Relaxed structures: Ir3Nb on amorphous SiO2

The learned potential PET-MAD made the oxide and the electrode by melting and quenching. DFT then relaxed the atoms toward forces of 0.1 eV/Å.

A periodic stack of oxide and electrode (Ir60Nb20O68Si34), relaxed in r2SCAN:
182
Lattice="10.5 0 0 0 10.5 0 0 0 26.2617" pbc="T T T"
O 3.866 7.618 0.108
Si 5.445 1.2 0.221
Si 2.263 7.326 0.243
O 1.782 5.774 0.331
O 4.098 2.056 0.364
O 6.465 7.957 0.408
O 5.019 10.131 0.364
O 8.356 3.369 0.544
O 8.847 9.196 0.671
Si 4.996 8.562 0.783
Si 2.743 2.63 0.991
O 6.59 1.52 1.311
O 8.667 6.692 1.347
Si 7.83 8.1 1.268
O 1.753 8.32 1.415
Si 7.961 2.285 1.73
O 1.977 1.474 1.812
O 9.105 1.155 2.044
O 3.159 3.805 2.026
O 4.78 8.44 2.396
Si 8.923 6.088 2.808
O 7.362 8.434 2.785
O 9.932 4.784 3.027
Si 1.556 8.823 2.959
O 0.028 9.434 2.964
O 7.65 3.005 3.156
Si 9.746 0.333 3.315
Si 1.923 1.183 3.403
Si 5.91 8.695 3.521
O 2.428 10.121 3.517
O 5.127 3.071 3.644
Si 3.637 3.648 3.559
O 7.519 5.813 3.582
O 2.047 7.505 3.778
O 0.405 1.289 3.948
O 9.793 6.945 3.94
O 6.004 10.259 3.927
O 2.747 2.376 4.177
O 3.546 5.14 4.178
O 8.621 0.044 4.427
Si 6.559 3.012 4.368
Si 10.288 5.469 4.518
Si 2.568 6.317 4.761
O 5.618 7.892 4.889
Si 7.13 0.187 5.014
O 1.252 5.383 5.099
Si 7.634 5.51 5.194
O 6.801 1.726 5.32
O 6.632 4.273 5.38
O 9.157 4.978 5.584
O 7.473 6.795 6.14
O 3.175 6.992 6.059
O 6.956 9.618 6.276
Si 6.295 7.951 6.437
Ir 1.725 3.074 6.782
Nb 3.176 1.109 7.321
Nb 3.279 6.722 7.981
Ir 5.28 1.911 8.393
Ir 3.613 4.12 8.372
Ir 1.158 5.125 8.37
Nb 7.01 10.168 8.421
Ir 9.607 10.341 8.456
Nb 0.482 1.975 8.62
Nb 8.652 5.53 8.568
Ir 0.276 7.507 8.572
Ir 8.032 2.313 8.662
Ir 6.258 4.458 8.714
Ir 5.793 7.628 8.685
Ir 1.771 9.932 8.681
Ir 8.398 8.124 9.421
Ir 2.997 1.641 9.794
Nb 4.282 9.515 9.818
Ir 9.853 3.909 10.141
Ir 2.392 7.687 10.185
Ir 4.388 5.917 10.349
Nb 2.132 4.046 10.504
Ir 6.1 0.933 10.639
Nb 8.799 0.729 10.729
Ir 7.104 6.19 10.673
Ir 0.067 9.019 10.688
Ir 4.826 3.378 10.866
Nb 7.381 3.504 10.858
Nb 10.475 6.348 10.998
Ir 6.445 8.819 11.164
Ir 0.668 1.772 11.404
Ir 2.297 10.239 11.395
Ir 4.125 7.921 12.188
Ir 2.431 5.844 12.271
Ir 8.706 7.799 12.324
Ir 3.124 2.137 12.433
Ir 8.743 4.97 12.543
Ir 4.646 10.457 12.75
Nb 5.327 5.575 12.815
Ir 7.259 0.196 12.942
Ir 8.91 2.363 12.889
Ir 1.491 8.271 12.917
Ir 9.808 10.174 12.922
Nb 5.728 2.375 13.231
Nb 0.965 3.625 13.263
Ir 6.283 8.164 13.684
Ir 0.198 6.21 13.833
Ir 1.586 0.409 13.945
Ir 3.502 4.102 14.242
Ir 7.103 3.993 14.496
Nb 8.162 6.557 14.705
Nb 3.464 9.117 14.716
Ir 3.861 1.5 14.848
Ir 2.693 6.609 14.824
Ir 8.322 9.302 14.89
Ir 9.598 3.943 15.046
Nb 9.702 1.194 15.203
Nb 0.349 8.592 15.229
Ir 5.783 10.323 15.239
Ir 5.398 5.896 15.44
Ir 1.433 2.552 15.661
Nb 5.295 3.316 16.278
Nb 0.872 5.42 16.331
Ir 6.524 8.07 16.458
Ir 7.8 2.6 16.658
Ir 1.574 10.447 16.658
Ir 3.35 4.947 16.832
Ir 7.758 5.522 16.906
Ir 4.04 7.505 16.899
Ir 8.191 0.014 17.126
Ir 8.994 7.978 17.084
Ir 4.029 9.944 17.157
Ir 3.368 2.043 17.413
Ir 1.482 7.784 17.38
Ir 5.873 1.182 17.47
Ir 10.355 1.527 17.74
Ir 9.56 3.87 17.759
Ir 1.507 3.692 18.141
Ir 10.124 6.149 18.353
Nb 10.367 9.553 18.399
O 4.692 4.564 20.314
O 3.28 9.709 20.301
O 3.406 2.045 20.379
O 7.91 0.416 20.501
O 4.997 7.33 20.483
O 10.034 9.298 20.644
O 5.884 2.283 20.887
Si 4.529 8.832 20.936
O 5.643 10.033 20.948
Si 4.484 3.107 21.017
Si 3.011 0.641 21.08
Si 6.528 0.867 21.25
O 1.401 0.682 21.297
Si 4.935 5.88 21.268
Si 8.63 9.835 21.447
Si 0.451 10.041 21.868
O 7.62 8.756 22.111
O 6.244 5.454 22.209
O 3.655 5.918 22.287
O 3.799 0.608 22.531
O 3.958 3.38 22.547
O 4.064 8.557 22.476
O 9.585 0.071 22.575
O 7.065 1.03 22.786
O 1.206 9.029 22.845
Si 3.62 4.734 23.404
Si 4.177 9.818 23.477
Si 6.978 8.614 23.636
Si 6.304 5.627 23.862
O 6.285 7.227 23.955
O 5.74 9.669 23.98
O 8.344 2.892 24.172
O 2.195 4.742 24.166
Si 7.443 1.556 24.266
O 4.899 4.985 24.411
Si 1.491 9.171 24.443
O 8.345 8.698 24.494
O 2.981 9.84 24.594
O 7.556 5.15 24.801
O 6.03 1.694 25.048
O 1.575 7.717 25.09
O 0.228 9.92 25.145
O 8.364 0.628 25.217
Si 8.638 4.018 25.309
O 10.18 4.584 25.266
Si 9.135 9.746 25.438
Si 1.301 4.616 25.529
O 1.72 3.188 26.155

A periodic stack of oxide and electrode (Ir60Nb20O68Si34), relaxed in r2SCAN:
182
Lattice="10.5 0 0 0 10.5 0 0 0 27.1065" pbc="T T T"
O 1.51 5.735 0.012
O 3.909 0.197 0.259
O 6.931 6.886 0.264
O 2.716 3.517 0.988
O 10.145 7.493 1.09
O 5.41 8.741 1.203
Si 0.616 6.204 1.289
Si 4.251 9.797 1.526
O 10.236 4.862 1.568
Si 6.682 7.84 1.554
O 7.95 8.837 1.641
O 2.944 8.903 1.856
Si 9.465 8.575 2.108
O 10.198 10.012 2.063
O 1.704 1.295 2.182
O 9.823 2.249 2.429
Si 2.392 2.767 2.398
O 1.581 6.68 2.511
O 4.805 0.299 2.669
Si 0.215 0.889 2.718
Si 10.27 3.786 2.776
O 6.471 7.045 2.965
Si 2.61 7.819 3.014
O 1.327 3.665 3.241
O 3.671 2.53 3.347
O 3.941 7.041 3.466
O 9.382 7.925 3.596
Si 4.421 1.215 3.933
O 9.376 4.511 3.882
Si 5.372 7.312 4.166
O 2.05 8.745 4.222
O 0.278 0.59 4.32
O 5.476 8.903 4.616
O 5.691 1.88 4.728
O 8.371 1.97 4.839
O 3.63 0.286 4.976
Si 9.033 7.936 5.175
O 7.167 4.226 5.258
Si 8.723 4.801 5.305
Si 6.941 2.609 5.351
O 5.523 6.511 5.548
Si 2.839 9.438 5.484
O 7.698 8.707 5.623
O 8.92 6.369 5.669
Si 0.242 10.394 5.777
O 10.151 8.893 5.85
Si 6.215 9.178 6.083
Si 9.048 2.223 6.331
O 3.433 8.181 6.274
O 9.517 3.795 6.383
O 1.72 10.219 6.396
O 10.003 1.018 6.725
O 7.464 2.219 6.958
Nb 4.628 6.976 7.338
Ir 5.435 9.866 8.091
Ir 4.309 1.849 8.412
Ir 5.146 4.487 8.491
Ir 7.999 9.669 8.784
Ir 2.675 10.316 8.819
Nb 6.77 1.702 8.935
Ir 6.513 7.557 8.978
Ir 2.979 5.881 9.072
Nb 7.522 5.159 9.152
Ir 0.001 9.916 9.212
Nb 0.345 5.396 9.374
Ir 9.146 7.305 9.354
Ir 1.411 7.923 9.477
Ir 4.009 8.256 9.64
Ir 2.728 3.477 9.65
Ir 1 1.62 9.992
Ir 9.254 3.404 9.973
Ir 8.944 0.891 10.523
Ir 4.624 0.267 10.586
Ir 4.993 2.913 10.594
Nb 6.805 9.509 10.963
Nb 4.496 5.476 11.216
Ir 7.095 4.21 11.411
Nb 2.199 9.875 11.393
Ir 1.721 6.302 11.5
Nb 10.232 8.356 11.479
Ir 0.964 3.788 11.643
Ir 9.367 5.618 11.611
Ir 6.849 6.902 11.562
Ir 6.838 1.704 11.997
Ir 2.864 1.864 12.02
Ir 4.214 8.494 12.298
Ir 0.306 1.025 12.493
Nb 9.038 2.978 12.717
Ir 8.487 10.247 12.882
Ir 5.271 3.625 13.149
Nb 5.125 0.539 13.382
Ir 2.917 4.86 13.399
Ir 8.734 7.554 13.394
Ir 5.132 6.373 13.619
Ir 6.406 8.685 13.643
Ir 0.324 5.548 13.783
Nb 7.493 5.203 13.883
Nb 2.217 7.404 13.882
Ir 0.233 9.353 13.944
Ir 2.686 10.283 14.033
Nb 1.154 2.901 14.106
Ir 3.518 2.29 14.663
Ir 7.217 2.639 14.726
Ir 9.548 1.309 14.966
Ir 9.513 3.885 15.373
Nb 4.476 8.877 15.566
Nb 7.415 10.051 15.608
Ir 3.849 6.24 15.749
Ir 6.894 7.036 15.701
Nb 9.591 7.19 15.82
Nb 5.043 3.946 15.853
Ir 5.381 0.997 16.065
Ir 1.763 8.84 16.109
Ir 1.636 0.991 16.183
Ir 1.447 6.228 16.447
Ir 9.858 9.741 16.437
Ir 1.49 3.673 16.555
Nb 7.693 4.622 17.05
Ir 7.763 1.951 17.19
Ir 3.515 2.347 17.433
Ir 3.566 10.268 17.654
Nb 10.262 2.187 17.767
Ir 10.026 5.086 17.766
Ir 5.667 6.081 17.795
Ir 3.366 7.621 17.826
Ir 5.868 8.621 17.815
Ir 3.439 4.853 17.875
Ir 8.15 7.2 17.97
Ir 0.256 7.857 18.114
Ir 8.073 9.846 18.225
Ir 5.716 3.444 18.318
Ir 0.981 10.36 18.416
Nb 5.949 0.679 18.685
O 10.45 3.546 19.299
Si 1.099 0.789 20.517
O 5.216 0.415 20.937
O 2.603 1.37 20.921
Si 10.151 3.412 20.893
O 8.546 3.569 21.07
O 0.154 1.934 21.252
O 6.223 5.136 21.271
O 0.7 9.944 21.356
Si 4.039 1.544 21.529
O 4.611 3.033 21.511
O 0.39 7.211 21.513
O 0.337 4.574 21.843
Si 7.662 4.619 21.91
Si 5.412 4.166 22.344
O 8.624 5.854 22.306
Si 0.526 8.669 22.263
Si 10.257 5.993 22.403
Si 5.218 10.181 22.488
O 4.447 8.769 22.668
O 4.193 0.864 23.011
O 6.842 3.742 23.064
O 9.633 8.72 23.145
O 1.827 8.646 23.229
O 6.622 10.194 23.277
O 4.394 4.798 23.396
Si 3.298 8.452 23.819
O 0.02 6.461 23.974
O 0.285 1.016 24.389
O 3.395 6.953 24.379
Si 9.656 7.78 24.497
Si 4.291 5.675 24.754
Si 6.77 10.256 24.922
O 8.303 7.109 25.067
O 3.561 9.434 25.065
O 5.771 6.196 25.173
O 8.278 0.243 25.32
O 5.533 0.698 25.427
Si 9.91 0.062 25.46
O 2.777 1.382 25.453
O 6.445 8.784 25.524
O 10.187 8.938 25.547
Si 1.195 1.699 25.623
Si 3.966 0.325 25.771
Si 6.856 7.233 25.786
O 1.224 3.307 25.933
O 3.548 4.756 25.869
O 0.234 0.834 26.696
Si 2.243 4.321 26.74

A periodic stack of oxide and electrode (Ir60Nb20O68Si34), relaxed in r2SCAN:
182
Lattice="10.5 0 0 0 10.5 0 0 0 27.6012" pbc="T T T"
O 10.295 2.435 0.053
Si 2.055 5.535 0.124
Si 0.494 9.794 0.084
O 10.321 8.344 0.204
Si 9.822 6.854 0.539
O 0.538 5.791 0.654
O 2.832 4.603 1.225
O 5.501 8.398 1.203
Si 2.853 2.963 1.301
O 0.234 0.222 1.397
Si 0.068 1.846 1.546
O 8.945 6.974 1.876
O 1.475 2.489 2.029
O 4.075 2.276 2.091
O 5.972 0.355 2.252
O 9.335 2.208 2.544
Si 5.87 9.234 2.536
Si 5.201 1.581 3.018
O 7.32 8.704 3.119
Si 8.44 7.529 3.289
O 4.561 8.97 3.494
O 6.07 2.845 3.561
O 2.244 0.142 3.868
Si 9.296 2.552 4.139
O 7.737 6.304 4.067
O 9.807 7.81 4.176
O 9.389 4.177 4.329
O 4.663 0.829 4.365
Si 3.69 10.014 4.39
O 0.141 1.846 4.642
O 3.674 4.884 4.795
Si 1.575 1.211 4.932
O 7.961 2.093 4.991
O 2.662 2.39 5.117
Si 6.582 3.023 5.107
Si 8.416 5.245 5.062
O 1.33 6.104 5.19
Si 0.11 7.147 5.438
Si 3.677 3.487 5.677
O 7.163 4.441 5.661
O 3.312 9.35 5.805
Si 2.766 5.724 5.916
O 5.182 2.921 5.984
O 9.387 6.136 6.131
O 1.317 0.372 6.287
O 0.722 8.373 6.286
O 3.335 6.889 6.797
Si 1.974 9.418 6.785
O 2.808 4.285 6.868
Ir 8.52 0.026 8.336
Ir 0.528 1.058 8.508
Nb 9.229 6.067 8.452
Ir 10.122 8.44 8.519
Ir 5.924 0.5 8.77
Ir 3.045 6.985 8.87
Ir 3.14 4.143 8.993
Ir 2.114 9.494 9.046
Ir 8.862 2.499 9.165
Ir 7.233 4.691 9.182
Ir 3.221 1.28 9.321
Nb 5.296 2.931 9.396
Ir 5.675 6.585 9.434
Ir 0.923 5.671 9.532
Nb 7.437 8.519 9.627
Ir 4.537 9.07 9.581
Nb 0.984 2.939 10.074
Nb 10.348 10.18 10.537
Ir 7.697 0.616 10.642
Ir 9.301 4.562 10.796
Ir 9.382 7.513 10.911
Nb 3.636 5.736 11.062
Ir 1.732 7.663 11.074
Nb 5.145 0.551 11.342
Ir 7.158 3.175 11.339
Ir 3.424 2.962 11.384
Nb 7.142 5.992 11.646
Ir 9.608 2.075 11.67
Ir 5.604 8.186 11.673
Ir 1.579 1.023 12.084
Nb 0.597 5.541 12.255
Ir 3.1 9.492 12.267
Nb 7.943 9.311 12.535
Ir 0.192 9.014 12.932
Nb 5.338 3.664 13.02
Ir 6.898 1.396 13.302
Ir 4.972 6.21 13.302
Ir 0.853 3.125 13.405
Nb 8.722 3.69 13.549
Ir 2.788 4.763 13.467
Ir 9.155 6.685 13.464
Ir 4.011 1.35 13.592
Ir 5.37 9.709 13.734
Nb 2.43 7.393 13.813
Ir 9.721 1.022 14.093
Ir 6.819 7.617 14.302
Nb 1.766 0.132 14.639
Ir 6.995 5.091 14.714
Ir 8.87 9.138 14.944
Ir 0.628 5.521 15.009
Ir 2.866 2.822 15.335
Ir 4.31 8.01 15.504
Ir 0.668 8.262 15.519
Ir 5.693 2.763 15.553
Nb 4.201 5.155 15.686
Nb 7.786 1.024 15.888
Nb 0.175 2.768 15.943
Ir 8.799 6.604 16.044
Nb 4.606 0.441 16.178
Ir 6.549 9.286 16.179
Ir 10.277 0.111 16.604
Ir 6.155 6.628 16.852
Ir 2.38 6.864 16.922
Ir 2.444 9.468 16.946
Nb 7.388 4.055 17.161
Ir 1.94 1.465 17.287
Ir 2.014 4.372 17.355
Ir 9.96 4.706 17.466
Ir 8.622 8.847 17.681
Ir 9.025 2.177 17.857
Nb 4.199 3.001 17.912
Ir 0.034 7.197 17.895
Ir 4.341 8.204 18.148
Ir 6.346 1.601 18.171
Ir 4.212 5.568 18.249
Ir 3.993 0.275 18.574
Ir 8.181 6.283 18.555
Ir 6.474 9.593 18.686
Ir 6.148 4.253 19.235
Ir 6.066 6.998 19.517
O 7.125 1.577 20.554
O 9.518 2.784 20.655
O 9.699 0.13 20.993
Si 8.725 1.427 21.103
O 10.236 7.966 21.154
O 0.231 5.228 21.308
Si 9.949 3.871 21.777
Si 0.233 6.688 22.046
Si 9.944 9.35 21.986
O 5.599 0.09 22.052
Si 6.532 1.424 22.125
O 8.111 1.439 22.628
O 8.627 4.362 22.62
O 1.687 7.076 22.671
O 0.336 2.993 22.832
O 8.548 9.186 22.801
O 3.472 9.016 22.937
O 0.767 9.502 22.967
O 5.733 2.435 23.126
O 9.662 6.634 23.276
Si 4.838 9.809 23.281
Si 1.999 8.497 23.419
O 6.027 8.81 23.81
Si 8.962 5.317 23.899
Si 7.607 9.177 24.1
O 4.399 0.504 24.307
Si 0.118 3.077 24.435
Si 4.994 2.012 24.528
O 7.561 0.14 24.777
O 10.135 4.591 24.769
O 7.66 5.671 24.784
O 3.924 3.135 24.949
O 2.025 8.273 25.037
O 9.467 2.143 25.068
O 1.455 2.564 25.149
O 8.224 8.175 25.196
O 5.959 1.877 25.822
Si 7.74 6.827 25.93
Si 2.667 3.227 25.961
Si 6.953 0.662 26.181
O 2.222 4.739 26.318
O 4.27 8.647 26.35
O 10.359 0.083 26.424
Si 9.578 1.497 26.532
Si 2.71 8.342 26.513
O 6.357 7.151 26.682
O 6.384 9.885 26.95
O 8.856 6.334 26.969
O 8.1 1.262 27.124
Si 5.622 8.501 27.2
O 2.938 2.442 27.357
O 2.649 6.995 27.412
O 2.06 9.542 27.387

A periodic stack of oxide and electrode (Ir60Nb20O68Si34), relaxed in r2SCAN:
182
Lattice="10.5 0 0 0 10.5 0 0 0 26.5847" pbc="T T T"
O 3.557 8.372 0.038
Si 7.634 3.717 0.218
O 6.354 4.69 0.297
O 0.231 2.342 0.507
Si 4.853 5.1 0.721
O 7.36 2.3 0.935
O 8.945 4.321 0.937
O 2.728 1.926 1.124
O 9.38 9.086 1.133
O 1.004 4.753 1.209
Si 10.334 3.642 1.393
O 4.818 6.505 1.533
Si 3.678 7.655 1.495
O 4.257 3.957 1.686
O 5.156 1.459 1.916
O 2.271 6.983 1.866
Si 3.886 2.446 2.112
O 10.164 6.761 2.186
Si 6.67 1.856 2.319
Si 1.093 5.988 2.26
Si 9.714 8.278 2.491
O 4.04 8.816 2.527
O 7.61 0.733 3.028
O 10.267 3.276 2.979
O 0.466 8.848 3.347
O 6.525 3.086 3.397
O 8.352 8.407 3.374
O 7.637 5.9 3.563
O 3.406 2.463 3.659
O 1.293 5.297 3.725
O 1.574 0.652 3.792
Si 4.609 8.997 4.007
Si 7.35 7.416 4.136
O 5.114 0.023 4.19
O 5.854 7.958 4.215
Si 0.396 4.046 4.278
Si 0.644 10.013 4.445
Si 8.252 0.7 4.537
O 9.685 0.104 4.659
Si 2.35 1.771 4.677
Si 6.855 2.985 4.989
Si 8.194 5.385 5.036
O 8.284 2.227 5.079
O 1.304 2.98 5.109
O 9.662 4.744 5.098
O 3.442 8.821 5.096
Si 5.739 0.473 5.618
O 7.264 10.412 5.557
O 5.733 2.09 5.741
O 7.05 4.426 5.651
O 7.937 6.924 5.651
O 2.999 0.938 5.92
O 1.172 9.652 5.941
Si 3.125 9.775 6.437
O 4.965 10.149 6.761
Ir 7.075 6.913 7.737
Nb 0.635 9.627 7.966
Ir 0.703 7.006 8.254
Nb 5.628 8.836 8.263
Nb 3.86 4.271 8.397
Ir 2.949 8.504 8.424
Ir 1.06 4.423 8.637
Ir 9.137 5.405 8.576
Ir 1.065 1.845 8.68
Ir 9.087 8.347 8.705
Ir 6.671 4.377 9.171
Ir 5.105 6.43 9.263
Ir 9.214 0.394 9.402
Ir 4.6 2.167 9.422
Nb 9.399 2.972 9.553
Ir 2.608 6.183 9.742
Ir 3.065 0.188 9.773
Ir 7.011 1.821 9.993
Ir 7.054 9.684 10.042
Ir 7.556 6.671 10.314
Ir 1.313 8.506 10.63
Nb 10.244 6.389 10.689
Ir 4.187 8.357 10.789
Nb 0.791 0.702 10.931
Ir 4.278 4.273 10.892
Nb 1.661 3.829 10.978
Ir 7.871 4.111 11.405
Ir 9.29 8.976 11.43
Nb 5.128 0.215 11.62
Ir 3.329 2.037 11.96
Nb 8.227 0.916 12.131
Nb 5.782 5.922 12.245
Ir 6.732 8.346 12.158
Ir 9.971 2.69 12.256
Nb 2.706 6.814 12.358
Ir 6 2.679 12.502
Ir 2.565 9.796 12.502
Ir 8.482 6.356 12.822
Ir 0.328 5.054 12.964
Ir 3.2 4.39 13.361
Ir 0.48 7.782 13.351
Ir 0.042 10.461 13.363
Ir 4.712 8.82 13.599
Nb 1.551 2.343 13.714
Ir 6.55 0.2 13.892
Ir 8.343 4.02 14.09
Nb 8.39 8.801 14.166
Ir 5.59 4.474 14.403
Ir 3.767 0.661 14.488
Ir 4.015 6.608 14.642
Ir 6.613 6.982 14.82
Ir 9.086 1.434 14.881
Nb 2.334 8.877 15.031
Nb 1.671 5.666 15.141
Ir 9.601 6.095 15.196
Nb 6.539 2.295 15.278
Ir 1.328 0.738 15.649
Ir 2.86 2.985 15.828
Ir 10.347 8.947 15.885
Nb 5.573 9.242 16.03
Nb 10.347 3.431 16.089
Ir 8.061 10.219 16.529
Ir 4.148 5.048 16.718
Ir 6.892 4.994 16.667
Ir 8.219 7.554 16.863
Ir 3.682 0.866 17.131
Ir 3.011 7.361 17.091
Ir 8.06 2.545 17.346
Ir 5.381 2.971 17.401
Ir 5.603 7.136 17.467
Ir 10.327 1.16 17.636
Ir 1.674 4.885 17.577
Ir 9.203 5.081 17.596
Nb 0.298 7.096 17.643
Ir 6.094 0.632 17.838
Ir 1.744 9.56 17.756
Nb 1.879 2.263 18.194
Ir 4.312 9.196 18.335
Ir 9.637 9.254 18.435
Ir 7.038 8.956 18.657
O 4.982 4.385 19.747
O 2.525 2.577 20.265
O 7.481 3.212 20.692
O 10.296 3.454 20.712
Si 3.727 3.797 20.65
Si 6.104 4.066 20.973
O 2.426 4.754 21.036
O 10.498 9.156 21.112
O 9.218 1.092 21.211
Si 1.36 3.485 21.16
Si 8.925 2.696 21.298
O 8.647 7.018 21.476
O 6.507 5.478 21.658
O 4.838 3.325 21.8
Si 9.715 8.058 22.091
Si 9.924 10.421 22.067
Si 7.543 6.381 22.504
O 1.396 2.92 22.67
O 8.802 2.972 22.872
O 8.985 9.334 22.888
O 0.161 7.172 23.079
O 0.487 0.483 23.166
O 6.945 7.644 23.308
O 8.264 5.451 23.601
O 2.558 4.896 23.709
Si 1.46 3.765 24.049
Si 8.893 4.047 24.059
O 3.627 7.213 24.222
O 10.457 4.267 24.402
O 1.377 8.903 24.53
O 5.221 9.331 24.51
Si 0.575 7.501 24.625
Si 6.59 8.399 24.689
Si 0.772 10.385 24.662
Si 2.935 5.916 24.881
O 8.027 3.452 25.263
Si 4.413 8.138 25.284
O 2.068 3.098 25.367
O 1.482 6.43 25.407
O 9.747 7.7 25.518
O 9.887 10.365 25.488
O 1.799 0.658 25.611
O 7.64 9.181 25.601
O 5.809 7.322 25.651
O 3.848 5.272 26.036
Si 9.151 9.085 26.123
Si 1.707 2.002 26.49

A periodic stack of oxide and electrode (Ir60Nb20O68Si34), relaxed in r2SCAN:
182
Lattice="10.5 0 0 0 10.5 0 0 0 27.1093" pbc="T T T"
Si 1.412 5.5 0.06
O 8.012 9.755 0.122
O 1.934 1.202 0.228
Si 1.023 2.568 0.309
O 4.891 7.816 0.286
O 1.665 4.005 0.641
O 1.418 9.147 0.767
Si 6.226 4.662 1.178
O 0.948 6.547 1.211
O 7.507 5.716 1.275
O 10.36 2.411 1.446
O 4.794 5.398 1.356
Si 4.553 6.999 1.629
Si 8.22 9.668 1.703
Si 1.575 7.921 1.821
O 3.103 7.488 2.133
O 8.133 8.139 2.231
O 9.643 10.256 2.21
O 6.909 10.433 2.299
O 6.744 3.912 2.576
Si 7.943 5.059 2.735
O 9.449 4.517 2.803
O 5.578 7.397 2.79
Si 10.225 3.103 2.908
O 0.846 8.49 3.17
Si 7.073 7.596 3.339
Si 0.212 9.975 3.417
O 1.433 0.583 3.463
O 1.227 3.223 3.539
Si 6.496 10.285 3.845
O 7.675 6.183 3.882
O 9.391 2.201 3.954
O 4.978 0.264 4.168
Si 1.688 1.919 4.396
O 6.885 8.806 4.394
O 7.431 0.803 4.649
O 3.222 2.126 4.84
O 9.904 10.221 4.822
Si 9.683 1.292 5.285
Si 4.462 1.258 5.351
O 0.716 1.755 5.707
O 5.714 2.126 5.967
Si 7.083 1.216 6.177
O 8.634 1.652 6.52
O 5.123 8.245 6.484
O 3.916 0.244 6.553
O 6.555 10.406 6.949
Si 5.102 9.685 7.264
Ir 0.906 7.358 7.784
Nb 5.095 7.059 8.037
Nb 2.559 0.525 8.397
Ir 0.619 4.917 8.603
Ir 3.039 5.738 8.603
Ir 0.518 9.703 8.74
Ir 9.088 7.004 8.751
Ir 10.091 2.267 9.094
Ir 2.179 2.933 9.108
Ir 6.861 2.962 9.436
Ir 4.579 9.422 9.439
Ir 6.865 5.979 9.545
Ir 4.527 1.673 9.569
Nb 2.348 8.041 9.696
Ir 8.937 4.484 9.803
Nb 4.732 4.306 9.922
Ir 6.809 0.454 9.973
Ir 7.471 8.425 10.157
Ir 9.191 10.447 10.312
Ir 4.624 6.985 10.581
Ir 10.427 6.441 10.764
Ir 1.011 1.25 11
Ir 0.552 3.827 11.239
Ir 2.378 5.811 11.272
Ir 0.646 9.108 11.286
Ir 3.357 0.222 11.538
Nb 8.776 2.212 11.47
Ir 3.073 2.901 11.541
Ir 6.96 4.266 11.642
Nb 5.716 1.557 11.938
Ir 5.658 9.258 11.898
Ir 6.692 6.813 12.223
Nb 8.774 8.508 12.394
Ir 4.521 5.003 12.479
Nb 9.191 5.211 12.704
Ir 0.952 7.15 12.987
Nb 3.66 7.608 12.982
Ir 10.066 0.285 13.223
Ir 2.027 9.512 13.498
Ir 1.951 1.7 13.595
Nb 1.969 4.612 13.618
Ir 10.133 2.978 13.711
Ir 7.314 10.494 13.72
Ir 7.342 2.853 13.798
Ir 4.542 0.036 13.884
Ir 4.403 2.81 13.933
Nb 6.263 5.273 14.368
Ir 5.94 8.286 14.424
Ir 8.336 6.834 14.467
Ir 9.21 9.193 15.246
Ir 4.028 6.346 15.285
Nb 0.562 7.101 15.383
Ir 0.883 0.09 15.582
Nb 8.84 1.431 15.555
Ir 5.987 1.535 15.59
Ir 9.786 4.794 15.65
Nb 3.462 9.049 15.839
Ir 3.312 1.296 15.866
Nb 1.077 2.78 15.994
Ir 7.116 3.774 16.334
Ir 7.01 9.826 16.349
Nb 4.236 3.813 16.354
Ir 1.955 5.135 16.438
Nb 6.055 7.376 16.959
Ir 8.844 6.939 17.088
Ir 2.146 7.563 17.487
Nb 10.43 8.907 17.626
Ir 10.325 1.433 17.748
Ir 2.311 10.371 17.811
Ir 4.896 0.731 17.898
Ir 7.499 1.522 17.895
Nb 9.055 3.991 17.865
Ir 4.153 5.861 17.983
Ir 2.768 2.475 18.092
Ir 5.44 3.251 18.389
Ir 6.887 5.545 18.449
Ir 4.307 8.667 18.369
Ir 6.667 9.483 18.813
Ir 9.054 10.211 19.133
Nb 8.092 7.605 19.528
O 9.643 3.814 19.951
O 1.426 5.212 20.096
O 1.821 2.564 20.165
Si 0.766 3.783 20.445
O 2.706 0.014 20.887
O 2.71 7.547 21.079
Si 10.076 10.177 21.181
O 8.95 7.442 21.29
Si 1.997 1.416 21.39
Si 2.056 6.074 21.363
Si 9.101 3.765 21.588
O 0.645 8.985 21.586
Si 2.253 9.056 21.585
O 0.482 0.982 21.709
O 7.804 2.857 21.835
O 3.174 4.993 21.891
O 0.193 3.538 21.98
O 8.736 5.16 22.228
O 8.803 10.179 22.203
O 0.738 6.279 22.281
Si 9.63 6.516 22.415
O 2.77 2.331 22.508
O 5.171 3.209 22.548
Si 3.629 3.707 22.805
Si 6.64 2.668 23.007
O 2.874 9.318 23.044
O 6.808 1.077 23.337
Si 8.257 0.332 23.544
O 9.429 6.84 23.978
O 9.342 1.438 24.081
O 6.964 3.505 24.337
O 3.372 4.352 24.298
O 2.669 7.091 24.336
Si 2.983 8.702 24.511
O 8.208 9.687 24.659
Si 3.435 5.809 25.03
O 4.503 8.83 25.049
O 4.985 6.236 25.204
Si 9.468 6.272 25.495
O 2.027 9.604 25.459
Si 9.694 1.654 25.639
O 8.388 5.093 25.75
O 6.885 7.84 25.72
Si 7.543 3.715 25.822
O 0.388 2.707 25.923
O 0.366 5.604 25.948
Si 5.325 7.69 25.852
Si 8.16 8.774 25.971
O 10.295 0.251 26.279
O 8.372 2.378 26.272
O 9.318 7.685 26.299
O 2.852 5.833 26.535
Si 1.31 10.29 26.742
O 6.328 3.848 26.904
